Relaxed structures: I4/mmm Gd2BiO2(001) on Fm-3m CaS(100)

5 cells of Gd2BiO2(001) on 5 of CaS(100), with [210] along [01-3]; the film is strained by +3.5% and +3.5% in the plane and −1.7% along its normal. The learned potential PET-MAD placed the film on the substrate, for up to three pairs of terminations. DFT then relaxed up to 6 Å on each side of the interface, with the rest of the substrate held and the rest of the film rigid, and the same atoms of each slab alone.

The interface (10 Bi, 35 Ca, 20 Gd, 20 O and 35 S atoms), relaxed in r2SCAN+rVV10:
120
Lattice="4.0193 8.0386 0 -8.0386 4.0193 0 0 0 44.8" pbc="T T F"
S -2.006 2.008 7.061
Ca -4.016 4.017 7.142
Ca 0.003 4.017 7.142
S -6.026 6.027 7.061
S -2.006 6.027 7.061
S 2.013 6.027 7.061
Ca -4.016 8.036 7.142
Ca 0.003 8.036 7.142
S -2.006 10.046 7.061
Ca -4.016 12.055 7.142
S 0 -0.001 9.935
Ca -2.007 2.009 9.901
S -4.019 4.019 9.935
S 0 4.019 9.935
Ca -6.027 6.028 9.901
Ca -2.007 6.028 9.901
Ca 2.012 6.028 9.901
S -4.019 8.038 9.935
S 0 8.038 9.935
Ca -2.007 10.047 9.901
Ca 0 0 12.758
S -2.01 2.01 12.758
Ca -4.019 4.019 12.758
Ca 0 4.019 12.758
S -6.029 6.029 12.758
S -2.01 6.029 12.758
S 2.01 6.029 12.758
Ca -4.019 8.039 12.758
Ca 0 8.039 12.758
S -2.01 10.048 12.758
S 0 0 15.6
Ca -2.01 2.01 15.6
S -4.019 4.019 15.6
S 0 4.019 15.6
Ca -6.029 6.029 15.6
Ca -2.01 6.029 15.6
Ca 2.01 6.029 15.6
S -4.019 8.039 15.6
S 0 8.039 15.6
Ca -2.01 10.048 15.6
Ca 0 0 18.442
S -2.01 2.01 18.442
Ca -4.019 4.019 18.442
Ca 0 4.019 18.442
S -6.029 6.029 18.442
S -2.01 6.029 18.442
S 2.01 6.029 18.442
Ca -4.019 8.039 18.442
Ca 0 8.039 18.442
S -2.01 10.048 18.442
Ca -2.011 2.002 21.262
S -8.029 4.023 21.262
S -4.016 4.008 21.264
S -0.001 4.019 21.298
Ca -6.022 6.027 21.261
Ca -2.018 6.029 21.261
Ca 2.01 6.036 21.259
S -4.023 8.049 21.262
S -0.011 8.036 21.264
Ca -2.01 10.048 21.261
Ca 0.007 0.041 23.947
Ca -4.066 8.048 23.945
Ca -0.01 7.991 23.949
Ca -3.977 4.011 23.951
Ca 0.001 4.022 24.021
S 2.095 6.068 24.241
S -2.093 1.971 24.265
S -5.996 5.942 24.253
S -2.054 6.112 24.252
S -2.006 10.047 24.471
Gd -3.199 1.656 27.058
Gd -5.72 4.88 27.057
Gd 3.1 6.365 27.056
Gd -2.392 7.161 27.059
Gd -0.041 4.012 27.47
O -4.486 3.24 27.945
O -0.816 8.454 27.948
O -3.641 8.801 27.935
O -3.294 11.629 27.93
O -4.059 6.02 27.992
O 1.964 8.031 27.991
O -1.703 2.772 28.174
O 1.615 5.249 28.186
O -1.28 5.67 28.182
O -6.842 6.371 28.176
Gd -2.058 10.041 29.107
Gd -0.456 1.103 29.249
Gd -2.95 4.422 29.255
Gd 0.369 6.92 29.257
Gd -5.172 7.617 29.253
Bi -0.043 4.011 31.264
Bi -5.67 4.815 31.264
Bi 3.172 6.423 31.264
Bi -2.455 7.227 31.264
Bi 0.76 9.638 31.264
Gd -0.452 1.196 33.437
Gd -2.864 4.412 33.437
Gd 0.351 6.823 33.437
Gd -5.276 7.627 33.437
Gd -2.06 10.039 33.437
O 1.159 2.402 34.462
O -1.656 2.802 34.464
O -4.468 3.205 34.462
O 1.56 5.213 34.464
O -1.253 5.617 34.462
O -4.067 6.017 34.464
O 1.963 8.028 34.462
O -0.852 8.429 34.464
O -3.664 8.832 34.462
O -3.263 11.644 34.464
Gd -0.049 4.005 35.496
Gd -5.676 4.809 35.496
Gd 3.166 6.417 35.496
Gd -2.461 7.221 35.496
Gd 0.755 9.632 35.496
Bi -0.453 1.208 37.921
Bi -2.864 4.423 37.921
Bi 0.351 6.835 37.921
Bi -5.276 7.638 37.921
Bi -2.06 10.05 37.921

The strained slab of I4/mmm Gd2BiO2(001) alone (10 Bi, 20 Gd and 20 O atoms), relaxed in r2SCAN+rVV10:
50
Lattice="4.0193 8.0386 0 -8.0386 4.0193 0 0 0 24" pbc="T T F"
Gd -0.048 4.007 6.568
Gd -5.675 4.81 6.568
Gd 3.167 6.418 6.567
Gd -2.46 7.222 6.567
Gd 0.756 9.634 6.567
O 1.158 2.399 7.457
O -1.656 2.801 7.457
O -4.469 3.203 7.457
O 1.56 5.212 7.457
O -1.254 5.614 7.457
O -4.067 6.016 7.457
O 1.962 8.026 7.457
O -0.852 8.428 7.457
O -3.665 8.829 7.457
O -3.264 11.643 7.457
Gd -0.45 1.193 8.67
Gd -2.861 4.408 8.671
Gd 0.354 6.82 8.671
Gd -5.273 7.624 8.671
Gd -2.058 10.035 8.671
Bi -0.05 4.007 10.669
Bi -5.677 4.811 10.669
Bi 3.166 6.418 10.669
Bi -2.461 7.222 10.669
Bi 0.754 9.634 10.669
Gd -0.459 1.192 12.841
Gd -2.87 4.407 12.841
Gd 0.345 6.819 12.841
Gd -5.282 7.623 12.841
Gd -2.066 10.034 12.841
O 1.153 2.397 13.867
O -1.662 2.797 13.868
O -4.474 3.201 13.867
O 1.553 5.209 13.868
O -1.259 5.612 13.867
O -4.074 6.013 13.868
O 1.957 8.024 13.867
O -0.858 8.424 13.868
O -3.67 8.828 13.867
O -3.27 11.64 13.868
Gd -0.055 4.001 14.901
Gd -5.682 4.804 14.901
Gd 3.16 6.412 14.901
Gd -2.467 7.216 14.901
Gd 0.748 9.628 14.901
Bi -0.459 1.203 17.325
Bi -2.87 4.418 17.325
Bi 0.345 6.83 17.325
Bi -5.282 7.634 17.325
Bi -2.067 10.046 17.325

The interface (10 Bi, 35 Ca, 20 Gd, 20 O and 35 S atoms), relaxed in r2SCAN+rVV10:
120
Lattice="4.0193 8.0386 0 -8.0386 4.0193 0 0 0 44.8" pbc="T T F"
S -2.006 2.008 6.983
S -6.026 6.027 6.983
S -2.006 6.027 6.983
S 2.013 6.027 6.983
S -2.006 10.046 6.983
Ca -4.016 4.017 7.065
Ca 0.003 4.017 7.065
Ca -4.016 8.036 7.065
Ca 0.003 8.036 7.065
Ca -4.016 12.055 7.065
Ca -2.007 2.009 9.823
Ca -6.027 6.028 9.823
Ca -2.007 6.028 9.823
Ca 2.012 6.028 9.823
Ca -2.007 10.047 9.823
S 0 -0.001 9.858
S -4.019 4.019 9.858
S 0 4.019 9.858
S -4.019 8.038 9.858
S 0 8.038 9.858
Ca 0 0 12.681
S -2.01 2.01 12.681
Ca -4.019 4.019 12.681
Ca 0 4.019 12.681
S -6.029 6.029 12.681
S -2.01 6.029 12.681
S 2.01 6.029 12.681
Ca -4.019 8.039 12.681
Ca 0 8.039 12.681
S -2.01 10.048 12.681
S 0 0 15.523
Ca -2.01 2.01 15.523
S -4.019 4.019 15.523
S 0 4.019 15.523
Ca -6.029 6.029 15.523
Ca -2.01 6.029 15.523
Ca 2.01 6.029 15.523
S -4.019 8.039 15.523
S 0 8.039 15.523
Ca -2.01 10.048 15.523
Ca 0 0 18.365
S -2.01 2.01 18.365
Ca -4.019 4.019 18.365
Ca 0 4.019 18.365
S -6.029 6.029 18.365
S -2.01 6.029 18.365
S 2.01 6.029 18.365
Ca -4.019 8.039 18.365
Ca 0 8.039 18.365
S -2.01 10.048 18.365
Ca -2.019 2.007 21.201
S -4.041 4.005 21.169
S -0.013 4.02 21.2
Ca -6.052 6.027 21.171
Ca -2.011 6.029 21.206
Ca 1.994 6.021 21.235
S -4.013 8.055 21.211
S -0.023 8.051 21.209
Ca -2.02 10.051 21.175
S -4.031 12.031 21.217
Ca -3.993 4.08 23.942
S -6.068 5.966 23.9
S -2.095 2.028 23.994
Ca -0.024 3.983 24.047
S -2.01 6.047 24.004
Ca -4.11 7.955 24.02
Ca 0.017 7.982 24.039
Ca -0.099 0.082 24.051
S 2.011 6.001 24.083
S -2.057 10.068 24.242
Bi -1.626 10.405 26.967
Bi -5.179 7.262 27.227
Bi -0.043 1.999 27.311
Bi -3.476 4.602 27.275
Bi 0.021 7.895 27.389
Gd -0.145 4.448 29.641
Gd 3.071 7.094 29.603
Gd -2.561 7.73 29.661
Gd -3.352 2.147 29.765
Gd -5.754 5.392 29.806
O 1.476 5.786 30.579
O -3.755 9.432 30.595
O -1.356 6.119 30.677
O 1.067 2.99 30.845
O -1.728 3.35 30.782
O -4.575 3.725 30.833
O -7.396 4.136 30.761
O -4.131 6.583 30.838
O 1.886 8.565 30.774
O -0.977 8.964 30.773
Gd 0.248 7.32 31.752
Gd -5.344 8.263 31.761
Gd -2.185 10.558 31.836
Gd -0.536 1.739 31.858
Gd -2.934 4.957 31.854
Bi -3.359 2.144 33.977
Bi -0.143 4.556 33.977
Bi -5.77 5.36 33.977
Bi 3.072 6.968 33.977
Bi -2.555 7.771 33.977
Gd -0.54 1.742 35.925
Gd -2.951 4.957 35.925
Gd 0.264 7.369 35.925
Gd -5.363 8.173 35.925
Gd -2.148 10.584 35.925
O 1.071 2.95 37.145
O -1.744 3.351 37.146
O -4.556 3.754 37.145
O -7.371 4.155 37.146
O 1.471 5.762 37.146
O -1.341 6.166 37.145
O -4.156 6.566 37.146
O 1.874 8.577 37.145
O -0.941 8.978 37.146
O -3.753 9.381 37.145
Gd -3.352 2.146 37.979
Gd -0.137 4.558 37.979
Gd -5.764 5.362 37.979
Gd 3.079 6.969 37.979
Gd -2.548 7.773 37.979

The strained slab of I4/mmm Gd2BiO2(001) alone (10 Bi, 20 Gd and 20 O atoms), relaxed in r2SCAN+rVV10:
50
Lattice="4.0193 8.0386 0 -8.0386 4.0193 0 0 0 24" pbc="T T F"
Bi -3.242 3.929 6.481
Bi -1.296 1.54 6.577
Bi 0.626 7.368 6.624
Bi 2.223 4.807 6.694
Bi -1.967 10.697 6.817
Gd -5.85 5.26 9.046
Gd -2.584 7.901 9.021
Gd -0.178 4.548 9.061
Gd 2.984 6.969 9.15
Gd -3.439 2.127 9.221
O -1.416 6.201 10.024
O -4.21 6.574 9.975
O 0.993 2.915 10.076
O -1.8 3.372 10.183
O -4.646 3.781 10.227
O -7.437 4.17 10.172
O 1.38 5.732 10.208
O -1.048 8.958 10.229
O -3.812 9.376 10.167
O 1.796 8.55 10.256
Gd -0.596 1.76 11.245
Gd -3.005 5.025 11.164
Gd -5.423 8.115 11.158
Gd 0.164 7.33 11.256
Gd -2.239 10.598 11.273
Bi -3.421 2.13 13.382
Bi -0.206 4.542 13.382
Bi -5.833 5.346 13.382
Bi 3.01 6.953 13.382
Bi -2.617 7.757 13.382
Gd -0.602 1.728 15.33
Gd -3.014 4.943 15.33
Gd 0.202 7.355 15.33
Gd -5.426 8.159 15.33
Gd -2.21 10.57 15.33
O 1.008 2.936 16.55
O -4.619 3.74 16.55
O -1.404 6.152 16.55
O 1.812 8.563 16.55
O -3.815 9.367 16.55
O -1.807 3.337 16.55
O -7.434 4.141 16.55
O 1.409 5.748 16.55
O -4.218 6.552 16.55
O -1.003 8.964 16.55
Gd -3.415 2.132 17.384
Gd -0.199 4.544 17.384
Gd -5.826 5.347 17.384
Gd 3.016 6.955 17.384
Gd -2.611 7.759 17.384
